Relaxed structures from a DFT study of Si on N's site at the inversion domain boundary of the type IDB* on (10-10) in GaN (P63mc)

They can include metastable forms and reference structures, such as a clean host or a free molecule. Learned potentials proposed many of the starting structures, and made any amorphous part.

A guest at one site (Ga144N143Si, charge -1), relaxed in r2SCAN:
288
Lattice="9.551 0 0 0 10.3685 0 0 0 33.1744" pbc="T T T"
N 6.367 3.166 0.846
N 0 8.347 0.843
N 3.184 8.347 0.843
N 6.367 8.347 0.825
Ga 6.367 10.299 0.814
N 0.003 3.163 0.856
N 3.18 3.163 0.856
Ga 0.001 5.115 0.863
Ga 3.183 5.115 0.863
Ga 6.367 5.114 0.854
Ga 0.004 10.301 0.852
Ga 3.18 10.301 0.852
N 4.789 0.575 1.718
N 7.945 0.575 1.718
N 1.592 0.565 1.764
Ga 1.592 2.515 1.789
Ga 4.777 2.525 1.776
Ga 7.958 2.525 1.776
N 1.592 5.753 1.769
N 4.779 5.751 1.765
N 7.956 5.751 1.765
Ga 1.592 7.709 1.771
Ga 4.782 7.702 1.754
Ga 7.952 7.702 1.754
N 1.592 3.145 3.62
N 4.779 3.16 3.606
N 7.955 3.16 3.606
Ga 1.592 5.096 3.617
Ga 4.782 5.107 3.618
Ga 7.953 5.107 3.618
N 1.592 8.348 3.597
N 4.79 8.345 3.571
N 7.945 8.345 3.571
Ga 1.592 10.306 3.631
Ga 4.804 10.299 3.551
Ga 7.93 10.299 3.55
N 3.24 0.577 4.44
N 9.494 0.577 4.44
N 6.367 0.567 4.507
Ga 6.367 2.52 4.533
N 3.185 5.74 4.504
N 9.549 5.74 4.504
N 6.367 5.756 4.538
Ga 3.198 7.676 4.477
Ga 6.367 7.706 4.517
Ga 9.537 7.676 4.477
Ga 3.188 2.526 4.56
Ga 9.547 2.526 4.56
N 3.266 8.263 6.292
N 9.468 8.262 6.292
Ga 3.398 10.224 6.257
Ga 9.336 10.224 6.257
N 6.367 3.18 6.366
N 3.205 3.26 6.368
N 9.53 3.26 6.368
Ga 6.367 5.113 6.399
Ga 3.186 5.186 6.392
Ga 9.549 5.186 6.392
N 6.367 8.367 6.35
Ga 6.367 10.314 6.377
Ga 1.592 7.876 7.245
N 4.848 0.596 7.281
N 7.886 0.597 7.281
Ga 1.592 2.635 7.3
Ga 4.763 2.57 7.264
Ga 7.971 2.571 7.264
N 4.795 5.748 7.302
N 7.939 5.748 7.302
N 1.592 5.827 7.269
Ga 4.802 7.712 7.258
Ga 7.933 7.712 7.258
Si 1.592 0.361 7.356
Ga 4.761 0.671 9.233
Ga 7.974 0.671 9.233
N 4.767 2.655 9.224
N 7.968 2.655 9.224
Ga 1.592 5.871 9.214
Ga 4.779 5.864 9.242
Ga 7.955 5.864 9.242
N 1.592 7.837 9.228
N 4.774 7.851 9.213
N 7.961 7.851 9.213
N 1.592 2.755 9.324
Ga 1.592 0.757 9.512
N 6.367 0.058 10.138
Ga 3.203 3.319 10.141
Ga 6.367 3.276 10.096
Ga 9.532 3.319 10.141
N 6.367 5.228 10.138
N 3.191 5.261 10.139
N 9.543 5.261 10.139
Ga 0.006 8.495 10.102
Ga 3.178 8.495 10.102
Ga 6.367 8.485 10.094
N 3.242 0.062 10.265
N 9.493 0.062 10.265
Ga 6.367 0.704 11.973
N 3.195 2.668 12.003
N 6.367 2.658 11.967
N 9.539 2.668 12.003
Ga 0 5.903 11.969
Ga 3.184 5.903 11.969
Ga 6.367 5.893 11.965
N 3.185 7.848 11.971
N 6.367 7.844 11.958
N 9.55 7.848 11.971
Ga 3.217 0.718 12.054
Ga 9.517 0.718 12.054
N 1.592 0.073 12.925
N 4.804 0.061 12.942
N 7.93 0.061 12.942
Ga 1.592 3.302 12.887
Ga 4.786 3.302 12.892
Ga 7.948 3.302 12.892
N 1.592 5.255 12.89
N 4.778 5.255 12.892
N 7.957 5.255 12.892
Ga 1.592 8.487 12.877
Ga 4.779 8.48 12.878
Ga 7.956 8.48 12.878
Ga 1.592 0.706 14.747
N 1.592 2.659 14.739
N 4.781 2.659 14.742
N 7.954 2.659 14.742
Ga 1.592 5.891 14.719
Ga 4.776 5.89 14.721
Ga 7.958 5.89 14.721
N 1.592 7.843 14.728
N 4.777 7.84 14.729
N 7.957 7.84 14.729
Ga 4.788 0.705 14.754
Ga 7.946 0.705 14.754
Ga 3.185 3.296 15.641
Ga 9.55 3.296 15.641
N 0 5.248 15.644
N 3.184 5.248 15.644
N 6.367 5.249 15.649
Ga 3.185 8.479 15.636
Ga 6.367 8.476 15.641
Ga 9.55 8.479 15.636
N 3.187 0.063 15.661
N 6.367 0.059 15.681
N 9.548 0.063 15.661
Ga 6.367 3.298 15.651
Ga -0.001 0.698 17.487
Ga 3.184 0.698 17.487
Ga 6.367 0.698 17.499
N -0.001 2.651 17.486
N 3.184 2.651 17.486
N 6.367 2.651 17.493
Ga 0 5.882 17.474
Ga 3.184 5.882 17.474
Ga 6.367 5.882 17.478
N 0 7.835 17.481
N 3.184 7.835 17.481
N 6.367 7.833 17.485
N 1.592 0.055 18.404
N 4.773 0.055 18.409
N 7.961 0.055 18.409
Ga 1.592 3.289 18.393
Ga 4.774 3.289 18.396
Ga 7.96 3.289 18.396
N 1.592 5.241 18.396
N 4.775 5.241 18.398
N 7.96 5.241 18.398
Ga 1.592 8.472 18.39
Ga 4.775 8.472 18.392
Ga 7.96 8.472 18.392
Ga 1.592 0.688 20.236
Ga 4.774 0.688 20.239
Ga 7.96 0.688 20.239
N 1.592 2.642 20.233
N 4.775 2.642 20.236
N 7.96 2.642 20.236
Ga 1.592 5.873 20.23
Ga 4.775 5.873 20.231
Ga 7.96 5.873 20.231
N 1.592 7.826 20.231
N 4.775 7.826 20.233
N 7.959 7.826 20.233
Ga 0.001 3.284 21.139
Ga 3.183 3.284 21.139
Ga 6.367 3.284 21.139
N 0 5.232 21.147
N 3.183 5.232 21.147
N 6.367 5.232 21.147
Ga 0 8.467 21.137
Ga 3.183 8.467 21.137
Ga 6.367 8.467 21.137
N 0.001 0.047 21.151
N 3.183 0.047 21.151
N 6.367 0.048 21.151
Ga 0 0.68 22.994
Ga 3.183 0.68 22.994
Ga 6.367 0.68 22.994
N 0 2.624 22.977
N 3.183 2.624 22.977
N 6.367 2.624 22.977
Ga 0 5.864 22.991
Ga 3.184 5.864 22.991
Ga 6.367 5.864 22.992
N 0 7.807 22.975
N 3.184 7.807 22.975
N 6.367 7.807 22.975
N 1.592 0.048 23.869
N 4.775 0.048 23.869
N 7.959 0.048 23.869
Ga 1.592 3.251 23.86
Ga 4.775 3.251 23.86
Ga 7.959 3.251 23.86
N 1.592 5.232 23.869
N 4.775 5.232 23.869
N 7.959 5.232 23.869
Ga 1.592 8.435 23.857
Ga 4.775 8.435 23.858
Ga 7.959 8.435 23.858
N 1.592 3.176 25.802
N 4.775 3.176 25.802
N 7.959 3.176 25.802
Ga 1.592 5.157 25.813
Ga 4.775 5.157 25.814
Ga 7.959 5.157 25.814
N 1.592 8.359 25.799
N 4.775 8.36 25.8
N 7.959 8.36 25.8
Ga 1.592 10.341 25.811
Ga 4.775 10.341 25.813
Ga 7.959 10.341 25.813
N 0 0.601 26.691
N 3.183 0.601 26.691
N 6.367 0.601 26.692
Ga 0 2.545 26.681
Ga 3.183 2.545 26.681
Ga 6.367 2.545 26.682
N 0 5.785 26.694
N 3.183 5.785 26.695
N 6.367 5.785 26.695
Ga 0 7.728 26.678
Ga 3.183 7.728 26.678
Ga 6.367 7.728 26.679
N 0.001 3.177 28.523
N 3.183 3.177 28.523
N 6.367 3.177 28.524
Ga 0.001 5.125 28.535
Ga 3.183 5.125 28.535
Ga 6.367 5.125 28.536
N 0.001 8.361 28.519
N 3.182 8.361 28.519
N 6.367 8.361 28.52
Ga 0.001 10.31 28.53
Ga 3.182 10.31 28.53
Ga 6.367 10.31 28.532
N 1.592 0.583 29.434
N 4.773 0.584 29.429
N 7.961 0.584 29.429
Ga 1.592 2.537 29.443
Ga 4.774 2.537 29.441
Ga 7.96 2.537 29.441
N 1.592 5.767 29.44
N 4.775 5.767 29.437
N 7.96 5.767 29.437
Ga 1.592 7.72 29.438
Ga 4.774 7.72 29.435
Ga 7.961 7.72 29.435
N 1.592 3.17 31.275
N 4.773 3.17 31.273
N 7.962 3.17 31.273
Ga 1.592 5.121 31.283
Ga 4.774 5.121 31.28
Ga 7.961 5.121 31.28
N 1.592 8.353 31.269
N 4.773 8.354 31.265
N 7.962 8.354 31.265
Ga 1.592 10.306 31.275
Ga 4.771 10.306 31.269
Ga 7.964 10.306 31.269
N 0.002 0.576 32.18
N 3.182 0.576 32.18
N 6.367 0.579 32.156
Ga 0.001 2.528 32.2
Ga 3.182 2.528 32.2
Ga 6.367 2.53 32.192
N 0 5.759 32.19
N 3.184 5.759 32.19
N 6.367 5.758 32.183
Ga 0.001 7.712 32.191
Ga 3.183 7.712 32.191
Ga 6.367 7.709 32.178

A guest at one site (Ga144N143Si, charge -1), relaxed in r2SCAN:
288
Lattice="9.551 0 0 0 10.3685 0 0 0 33.1744" pbc="T T T"
N 0 3.198 0.824
N 3.207 3.201 0.813
N 6.344 3.201 0.813
N 3.188 8.381 0.846
N 6.362 8.381 0.846
Ga 0 5.152 0.858
Ga 3.188 5.151 0.858
Ga 6.363 5.151 0.858
N 0 8.383 0.854
Ga 0 10.335 0.86
Ga 3.19 10.332 0.854
Ga 6.36 10.332 0.854
Ga 1.616 2.563 1.719
Ga 7.934 2.563 1.719
N 1.6 0.609 1.751
N 4.775 0.606 1.775
N 7.951 0.609 1.751
Ga 4.775 2.563 1.78
N 1.596 5.792 1.757
N 4.775 5.79 1.776
N 7.955 5.792 1.757
Ga 1.596 7.739 1.775
Ga 4.775 7.743 1.784
Ga 7.954 7.739 1.775
N 1.633 3.208 3.515
N 7.917 3.208 3.515
N 4.775 3.196 3.612
Ga 4.775 5.144 3.629
Ga 1.576 5.162 3.62
Ga 7.975 5.162 3.62
N 1.625 8.397 3.595
N 4.775 8.387 3.612
N 7.926 8.397 3.595
Ga 1.618 10.336 3.601
Ga 4.775 10.348 3.632
Ga 7.932 10.336 3.601
Ga 0 2.489 4.339
N 0 0.531 4.474
N 3.184 0.623 4.548
N 6.367 0.623 4.548
Ga 3.169 2.578 4.545
Ga 6.381 2.578 4.545
N 3.18 5.781 4.538
N 6.37 5.781 4.538
N 0 5.922 4.458
Ga 3.188 7.731 4.536
Ga 6.363 7.731 4.536
Ga 0 7.841 4.505
Ga 0 0.054 6.399
N 3.248 3.215 6.393
N 6.302 3.215 6.393
Si 0 3.258 6.405
Ga 3.166 5.158 6.404
Ga 6.385 5.158 6.404
Ga 0 5.45 6.373
N 3.216 8.406 6.36
N 6.335 8.406 6.36
N 0 8.451 6.373
Ga 3.211 10.331 6.394
Ga 6.34 10.331 6.394
N 4.775 0.605 7.308
Ga 4.775 2.585 7.3
N 4.775 5.777 7.28
N 1.647 5.943 7.276
N 7.904 5.943 7.276
Ga 4.775 7.744 7.269
Ga 1.613 7.884 7.293
Ga 7.938 7.884 7.293
N 1.642 0.482 7.356
N 7.908 0.482 7.356
Ga 1.77 2.484 7.405
Ga 7.781 2.484 7.405
Ga 4.775 5.825 9.221
Ga 1.594 5.867 9.203
Ga 7.956 5.867 9.203
N 4.775 7.807 9.23
Ga 1.602 0.591 9.292
Ga 7.948 0.591 9.292
Ga 4.775 0.651 9.252
N 4.775 2.631 9.263
N 1.592 7.855 9.26
N 7.959 7.855 9.26
N 1.647 2.553 9.357
N 7.903 2.553 9.357
Ga 0 3.236 10.083
N 0 5.197 10.093
N 3.177 5.207 10.125
N 6.373 5.207 10.125
Ga 0 8.443 10.143
Ga 3.198 8.437 10.129
Ga 6.353 8.437 10.129
N 0 0.006 10.176
N 3.21 0.002 10.172
N 6.341 0.002 10.172
Ga 3.201 3.258 10.17
Ga 6.349 3.258 10.17
Ga 0 5.837 11.943
Ga 0 0.683 11.987
Ga 3.191 0.671 11.99
Ga 6.359 0.671 11.99
N 0 2.629 11.977
N 3.199 2.62 12.019
N 6.352 2.62 12.019
Ga 3.183 5.853 11.962
Ga 6.368 5.853 11.962
N 0 7.789 11.985
N 3.187 7.799 11.982
N 6.363 7.799 11.982
N 1.592 0.026 12.899
N 4.775 0.022 12.914
N 7.958 0.026 12.899
Ga 1.589 3.256 12.884
Ga 4.775 3.262 12.92
Ga 7.962 3.256 12.884
N 1.59 5.21 12.88
N 4.775 5.215 12.889
N 7.961 5.21 12.88
Ga 1.591 8.439 12.881
Ga 4.775 8.44 12.889
Ga 7.959 8.439 12.881
Ga 1.592 0.669 14.725
Ga 4.775 0.669 14.735
Ga 7.959 0.669 14.725
N 1.59 2.621 14.735
N 7.96 2.621 14.735
Ga 1.59 5.853 14.71
Ga 4.775 5.855 14.718
Ga 7.961 5.853 14.71
N 1.592 7.805 14.729
N 4.775 7.805 14.735
N 7.958 7.805 14.729
N 4.775 2.62 14.758
N 0 0.029 15.646
Ga 0 3.262 15.639
Ga 3.179 3.262 15.645
Ga 6.372 3.262 15.645
N 0 5.215 15.638
N 3.181 5.215 15.639
N 6.369 5.215 15.639
Ga 0 8.445 15.634
Ga 3.182 8.445 15.638
Ga 6.369 8.445 15.638
N 3.181 0.029 15.651
N 6.369 0.029 15.651
Ga 0 0.671 17.475
Ga 3.182 0.671 17.478
Ga 6.368 0.671 17.478
N 0 2.624 17.482
N 3.181 2.624 17.486
N 6.369 2.624 17.486
Ga 0 5.855 17.468
Ga 3.182 5.855 17.469
Ga 6.368 5.855 17.469
N 0 7.808 17.478
N 3.183 7.807 17.48
N 6.368 7.807 17.48
N 1.59 0.032 18.396
N 4.775 0.032 18.395
N 7.96 0.032 18.396
Ga 1.59 3.265 18.391
Ga 4.775 3.265 18.389
Ga 7.96 3.265 18.391
N 1.591 5.217 18.391
N 4.775 5.217 18.39
N 7.96 5.217 18.391
Ga 1.591 8.448 18.388
Ga 4.775 8.448 18.388
Ga 7.96 8.448 18.388
Ga 1.591 0.671 20.228
Ga 4.775 0.671 20.228
Ga 7.959 0.671 20.228
N 1.591 2.624 20.23
N 4.775 2.625 20.229
N 7.96 2.624 20.23
Ga 1.591 5.855 20.225
Ga 4.775 5.855 20.224
Ga 7.959 5.855 20.225
N 1.591 7.809 20.228
N 4.775 7.809 20.228
N 7.959 7.809 20.228
N 0 0.033 21.144
N 3.183 0.033 21.143
N 6.367 0.033 21.143
Ga 0 3.269 21.134
Ga 3.183 3.269 21.133
Ga 6.367 3.269 21.133
N 0 5.218 21.141
N 3.183 5.218 21.14
N 6.367 5.218 21.14
Ga 0 8.453 21.133
Ga 3.183 8.453 21.133
Ga 6.367 8.453 21.133
Ga 0 0.672 22.987
Ga 3.183 0.672 22.986
Ga 6.367 0.672 22.986
N 0 2.615 22.972
N 3.183 2.616 22.972
N 6.367 2.616 22.972
Ga 0 5.857 22.985
Ga 3.183 5.856 22.984
Ga 6.367 5.856 22.984
N 0 7.8 22.972
N 3.183 7.8 22.972
N 6.367 7.8 22.972
N 1.592 0.042 23.863
N 4.775 0.042 23.863
N 7.959 0.042 23.863
Ga 1.591 3.247 23.854
Ga 4.775 3.247 23.854
Ga 7.959 3.247 23.854
N 1.592 5.227 23.861
N 4.775 5.227 23.861
N 7.959 5.227 23.861
Ga 1.592 8.43 23.856
Ga 4.775 8.43 23.856
Ga 7.959 8.43 23.856
N 1.591 3.18 25.794
N 4.775 3.179 25.794
N 7.96 3.18 25.794
Ga 1.591 5.16 25.807
Ga 4.775 5.16 25.807
Ga 7.959 5.16 25.807
N 1.591 8.363 25.798
N 4.775 8.363 25.798
N 7.96 8.363 25.798
Ga 1.591 10.344 25.808
Ga 4.775 10.344 25.808
Ga 7.96 10.344 25.808
N 0 0.607 26.688
N 3.183 0.607 26.686
N 6.368 0.607 26.686
Ga 0 2.551 26.676
Ga 3.183 2.551 26.673
Ga 6.368 2.551 26.673
N 0 5.791 26.688
N 3.183 5.792 26.686
N 6.367 5.792 26.686
Ga 0 7.735 26.68
Ga 3.183 7.735 26.679
Ga 6.368 7.735 26.679
N 0 3.191 28.514
N 3.182 3.191 28.51
N 6.369 3.191 28.51
Ga 0 5.14 28.532
Ga 3.183 5.14 28.53
Ga 6.368 5.14 28.53
N 0 8.374 28.52
N 3.182 8.374 28.518
N 6.368 8.374 28.518
Ga 0 10.323 28.533
Ga 3.182 10.323 28.53
Ga 6.368 10.323 28.53
N 1.592 0.6 29.433
N 4.775 0.599 29.427
N 7.959 0.6 29.433
Ga 1.592 2.554 29.432
Ga 4.775 2.553 29.423
Ga 7.958 2.554 29.432
N 1.592 5.784 29.433
N 4.775 5.785 29.429
N 7.959 5.784 29.433
Ga 1.591 7.738 29.442
Ga 4.775 7.738 29.437
Ga 7.959 7.738 29.442
N 4.775 3.196 31.243
N 1.594 3.194 31.259
N 7.957 3.194 31.259
Ga 1.593 5.146 31.28
Ga 4.775 5.147 31.274
Ga 7.958 5.146 31.28
N 1.592 8.378 31.272
N 4.775 8.377 31.266
N 7.959 8.378 31.272
Ga 1.592 10.33 31.279
Ga 4.775 10.327 31.272
Ga 7.958 10.33 31.279
N 0 0.602 32.183
N 3.187 0.602 32.18
N 6.363 0.602 32.18
Ga 0 2.556 32.179
Ga 3.193 2.555 32.173
Ga 6.357 2.555 32.173
N 0 5.788 32.182
N 3.186 5.788 32.182
N 6.364 5.788 32.182
Ga 0 7.741 32.2
Ga 3.186 7.739 32.195
Ga 6.365 7.739 32.195

A guest at one site (Ga144N143Si, charge -1), relaxed in r2SCAN:
288
Lattice="9.551 0 0 0 10.3685 0 0 0 33.1744" pbc="T T T"
N 3.189 3.188 0.843
N 6.362 3.188 0.843
N 0 8.384 0.847
N 3.197 8.372 0.828
N 6.354 8.372 0.828
Ga 3.212 10.326 0.795
Ga 6.339 10.326 0.795
N 0 3.177 0.861
Ga 0 5.128 0.86
Ga 3.188 5.134 0.858
Ga 6.363 5.134 0.858
Ga 0 10.341 0.871
N 1.651 0.602 1.681
N 4.775 0.593 1.749
N 7.9 0.602 1.681
N 1.593 5.787 1.743
N 7.958 5.787 1.743
Ga 1.6 7.723 1.742
Ga 7.951 7.723 1.742
Ga 4.775 2.548 1.779
Ga 1.599 2.554 1.799
Ga 7.952 2.555 1.799
N 4.775 5.778 1.781
Ga 4.775 7.73 1.774
Ga 1.758 10.249 3.511
Ga 7.793 10.249 3.511
N 4.775 3.185 3.615
N 1.644 3.313 3.587
N 7.907 3.313 3.587
Ga 4.775 5.128 3.63
Ga 1.613 5.234 3.616
Ga 7.938 5.234 3.616
N 1.649 8.286 3.579
N 7.901 8.286 3.579
N 4.775 8.373 3.606
Ga 4.776 10.329 3.607
N 3.252 0.602 4.542
N 6.299 0.602 4.542
Ga 3.167 2.548 4.524
Ga 6.384 2.548 4.524
Ga 0 2.819 4.54
Ga 3.21 7.714 4.545
Ga 6.341 7.714 4.545
Ga 0 7.813 4.539
Si 0 0.618 4.582
N 0 5.827 4.556
N 3.209 5.781 4.571
N 6.342 5.781 4.571
N 3.176 3.176 6.388
N 6.375 3.176 6.388
Ga 3.188 5.121 6.407
Ga 6.363 5.121 6.407
Ga 0 5.223 6.435
N 3.187 8.388 6.383
N 6.364 8.388 6.383
Ga 3.172 10.338 6.392
Ga 6.379 10.338 6.392
N 0 3.308 6.467
N 0 8.286 6.463
Ga 0 10.233 6.649
N 4.775 0.572 7.299
Ga 4.775 2.546 7.264
Ga 1.573 2.553 7.284
Ga 7.978 2.553 7.284
N 1.624 5.772 7.315
N 4.775 5.767 7.297
N 7.927 5.772 7.315
Ga 1.623 7.734 7.295
Ga 7.928 7.734 7.295
Ga 4.775 7.758 7.272
N 1.641 0.568 7.411
N 7.91 0.568 7.411
Ga 4.775 0.655 9.238
N 4.775 2.639 9.229
Ga 1.598 5.841 9.249
Ga 4.775 5.845 9.234
Ga 7.953 5.84 9.249
N 4.775 7.827 9.231
Ga 1.618 0.681 9.31
Ga 7.933 0.681 9.31
N 1.592 2.657 9.256
N 7.958 2.657 9.257
N 1.598 7.825 9.252
N 7.952 7.825 9.252
Ga 0 3.28 10.119
Ga 3.191 3.273 10.112
Ga 6.36 3.273 10.113
N 0 5.224 10.141
N 3.191 5.218 10.143
N 6.359 5.218 10.143
Ga 0 8.46 10.112
Ga 3.189 8.456 10.119
Ga 6.362 8.456 10.119
N 0 0.037 10.163
N 3.206 0.029 10.178
N 6.345 0.029 10.178
Ga 0 0.687 11.987
Ga 3.194 0.687 11.993
Ga 6.357 0.687 11.993
N 0 2.637 11.978
N 3.187 2.637 11.975
N 6.364 2.637 11.975
Ga 0 5.874 11.97
Ga 3.186 5.87 11.972
Ga 6.364 5.87 11.972
N 0 7.822 11.972
N 3.187 7.818 11.976
N 6.364 7.818 11.976
N 1.595 0.043 12.899
N 4.775 0.04 12.916
N 7.956 0.043 12.899
Ga 1.593 3.274 12.878
Ga 4.775 3.275 12.883
Ga 7.958 3.274 12.878
N 1.592 5.228 12.887
N 4.775 5.227 12.893
N 7.959 5.228 12.887
Ga 1.593 8.458 12.878
Ga 4.775 8.456 12.885
Ga 7.958 8.458 12.878
Ga 1.592 0.683 14.726
Ga 4.775 0.684 14.736
Ga 7.958 0.683 14.726
N 1.593 2.636 14.726
N 4.775 2.636 14.73
N 7.958 2.636 14.726
Ga 1.592 5.867 14.717
Ga 4.775 5.867 14.721
Ga 7.959 5.867 14.717
N 1.592 7.819 14.724
N 4.775 7.818 14.73
N 7.959 7.819 14.724
N 0 0.042 15.643
N 3.182 0.042 15.648
N 6.369 0.042 15.648
Ga 0 3.274 15.633
Ga 3.183 3.275 15.636
Ga 6.368 3.275 15.636
N 0 5.227 15.638
N 3.183 5.227 15.64
N 6.368 5.227 15.64
Ga 0 8.458 15.633
Ga 3.183 8.458 15.636
Ga 6.368 8.458 15.636
Ga 0 0.681 17.473
Ga 3.183 0.681 17.476
Ga 6.368 0.681 17.476
N 0 2.633 17.475
N 3.183 2.633 17.477
N 6.367 2.633 17.477
Ga 0 5.865 17.47
Ga 3.183 5.865 17.471
Ga 6.368 5.865 17.471
N 0 7.817 17.474
N 3.183 7.817 17.476
N 6.368 7.817 17.476
N 1.591 0.04 18.391
N 4.775 0.04 18.392
N 7.96 0.04 18.391
Ga 1.591 3.273 18.386
Ga 4.775 3.273 18.386
Ga 7.96 3.273 18.386
N 1.591 5.225 18.389
N 4.775 5.225 18.389
N 7.96 5.225 18.389
Ga 1.591 8.456 18.386
Ga 4.775 8.456 18.386
Ga 7.96 8.456 18.386
Ga 1.591 0.676 20.226
Ga 4.775 0.676 20.226
Ga 7.959 0.676 20.226
N 1.592 2.63 20.224
N 4.775 2.63 20.224
N 7.959 2.63 20.224
Ga 1.592 5.86 20.225
Ga 4.775 5.86 20.225
Ga 7.959 5.86 20.224
N 1.592 7.814 20.223
N 4.775 7.814 20.223
N 7.959 7.814 20.223
N 0 0.037 21.137
N 3.183 0.037 21.138
N 6.367 0.037 21.138
Ga 0 3.273 21.131
Ga 3.183 3.273 21.131
Ga 6.367 3.273 21.131
N 0 5.222 21.138
N 3.183 5.222 21.138
N 6.367 5.222 21.138
Ga 0 8.457 21.13
Ga 3.184 8.457 21.13
Ga 6.367 8.457 21.13
Ga 0 0.673 22.983
Ga 3.184 0.673 22.984
Ga 6.367 0.673 22.984
N 0 2.617 22.967
N 3.184 2.617 22.968
N 6.367 2.617 22.968
Ga 0 5.857 22.984
Ga 3.184 5.857 22.984
Ga 6.367 5.857 22.984
N 0 7.8 22.966
N 3.184 7.8 22.966
N 6.367 7.8 22.966
N 1.591 0.042 23.855
N 4.775 0.042 23.856
N 7.96 0.042 23.855
Ga 1.591 3.246 23.854
Ga 4.775 3.246 23.854
Ga 7.959 3.246 23.854
N 1.592 5.227 23.859
N 4.775 5.227 23.86
N 7.959 5.227 23.859
Ga 1.591 8.43 23.851
Ga 4.775 8.43 23.852
Ga 7.96 8.43 23.851
N 1.591 3.177 25.793
N 4.775 3.177 25.794
N 7.96 3.177 25.793
Ga 1.591 5.157 25.807
Ga 4.775 5.157 25.808
Ga 7.96 5.157 25.807
N 1.591 8.361 25.79
N 4.775 8.361 25.792
N 7.96 8.361 25.79
Ga 1.59 10.342 25.802
Ga 4.775 10.342 25.803
Ga 7.961 10.342 25.802
N 0 0.604 26.68
N 3.181 0.605 26.675
N 6.369 0.605 26.675
Ga 0 2.548 26.678
Ga 3.182 2.548 26.676
Ga 6.368 2.548 26.676
N 0 5.788 26.687
N 3.183 5.788 26.684
N 6.368 5.788 26.684
Ga 0 7.732 26.675
Ga 3.182 7.731 26.673
Ga 6.368 7.731 26.673
N 0 3.186 28.516
N 3.181 3.185 28.514
N 6.37 3.185 28.514
Ga 0 5.134 28.533
Ga 3.182 5.134 28.53
Ga 6.369 5.134 28.53
N 0 8.369 28.513
N 3.181 8.369 28.51
N 6.37 8.369 28.51
Ga 0 10.319 28.525
Ga 3.179 10.319 28.518
Ga 6.372 10.319 28.518
N 1.59 0.594 29.423
N 4.775 0.597 29.398
N 7.961 0.594 29.423
Ga 1.591 2.548 29.441
Ga 4.775 2.549 29.432
Ga 7.96 2.548 29.441
N 1.592 5.778 29.433
N 4.775 5.777 29.426
N 7.959 5.778 29.433
Ga 1.591 7.732 29.436
Ga 4.775 7.729 29.425
Ga 7.96 7.732 29.436
N 4.775 8.368 31.25
Ga 4.775 10.32 31.233
N 1.589 3.186 31.271
N 4.775 3.188 31.26
N 7.962 3.186 31.271
Ga 1.591 5.138 31.282
Ga 4.775 5.136 31.273
Ga 7.96 5.138 31.282
N 1.592 8.37 31.265
N 7.959 8.37 31.265
Ga 1.589 10.324 31.271
Ga 7.962 10.324 31.271
N 3.198 0.598 32.135
N 6.353 0.598 32.135
N 0 0.592 32.178
Ga 0 2.542 32.205
Ga 3.186 2.549 32.191
Ga 6.365 2.549 32.191
N 0 5.78 32.187
N 3.187 5.776 32.183
N 6.364 5.776 32.183
Ga 0 7.736 32.195
Ga 3.189 7.727 32.181
Ga 6.362 7.727 32.181
